Relaxed crystal structures

SnCl2 (Pnma), relaxed in PBE:
{"group": "Pnma", "cell": {"a": 8.132, "b": 4.297, "c": 10.613}, "sites": [["Sn", "4c", 0.2281, 0.25, 0.0424], ["Cl", "4c", 0.0064, 0.25, 0.8636], ["Cl", "4c", 0.1447, 0.25, 0.4105]]}

CsSn2Cl5 (I4/mcm), relaxed in PBE:
{"group": "I4/mcm", "cell": {"a": 8.244, "c": 15.603}, "sites": [["Cs", "4a", 0, 0, 0.25], ["Sn", "8h", 0.1832, 0.6832, 0], ["Cl", "4c", 0, 0, 0], ["Cl", "16l", 0.1634, 0.6634, 0.3791]]}

SnBrCl (Pnma), relaxed in PBE:
{"group": "Pnma", "cell": {"a": 8.182, "b": 4.327, "c": 12.505}, "sites": [["Sn", "4c", 0.2287, 0.25, 0.0179], ["Cl", "4c", -0.0164, 0.25, 0.8832], ["Br", "4c", 0.1371, 0.25, 0.3903]]}

CsSnCl3 (P213), relaxed in PBE:
{"group": "P2_13", "cell": {"a": 9.504}, "sites": [["Cs", "4a", 0.0752, 0.0752, 0.0752], ["Sn", "4a", 0.3841, 0.3841, 0.3841], ["Cl", "12b", 0.2837, 0.5824, 0.5381]]}

CsSnCl3 (P-3m1), relaxed in PBE:
{"group": "P-3m1", "cell": {"a": 7.538, "c": 9.131}, "sites": [["Cs", "2d", "1/3", "2/3", 0.8745], ["Sn", "2d", "1/3", "2/3", 0.3575], ["Cl", "6i", 0.1741, 0.8259, 0.2056]]}

CsSnCl3 (R-3), relaxed in PBE:
{"group": "R-3", "cell": {"a": 8.299, "c": 21.841}, "sites": [["Cs", "6c", 0, 0, 0.3701], ["Sn", "6c", 0, 0, 0.1688], ["Cl", "18f", 0.2622, 0.0131, 0.2379]]}

TlSnCl3 (Pnma), relaxed in PBE:
{"group": "Pnma", "cell": {"a": 11.037, "b": 4.311, "c": 14.594}, "sites": [["Tl", "4c", 0.4869, 0.25, 0.838], ["Sn", "4c", 0.1849, 0.25, 0.0424], ["Cl", "4c", 0.3049, 0.25, 0.1945], ["Cl", "4c", 0.1529, 0.25, 0.4783], ["Cl", "4c", -0.0454, 0.25, 0.8868]]}

CsSnCl3 (P63mc), relaxed in PBE:
{"group": "P6_3mc", "cell": {"a": 7.685, "c": 7.943}, "sites": [["Cs", "2b", "1/3", "2/3", 0.65], ["Sn", "2a", 0, 0, 0.4684], ["Cl", "6c", 0.1643, 0.8357, 0.2898]]}

CsSnCl3 (R-3c), relaxed in PBE:
{"group": "R-3c", "cell": {"a": 8.272, "c": 44.032}, "sites": [["Cs", "12c", 0, 0, 0.0655], ["Sn", "12c", 0, 0, 0.1657], ["Cl", "36f", 0.2623, 0.0124, 0.1313]]}
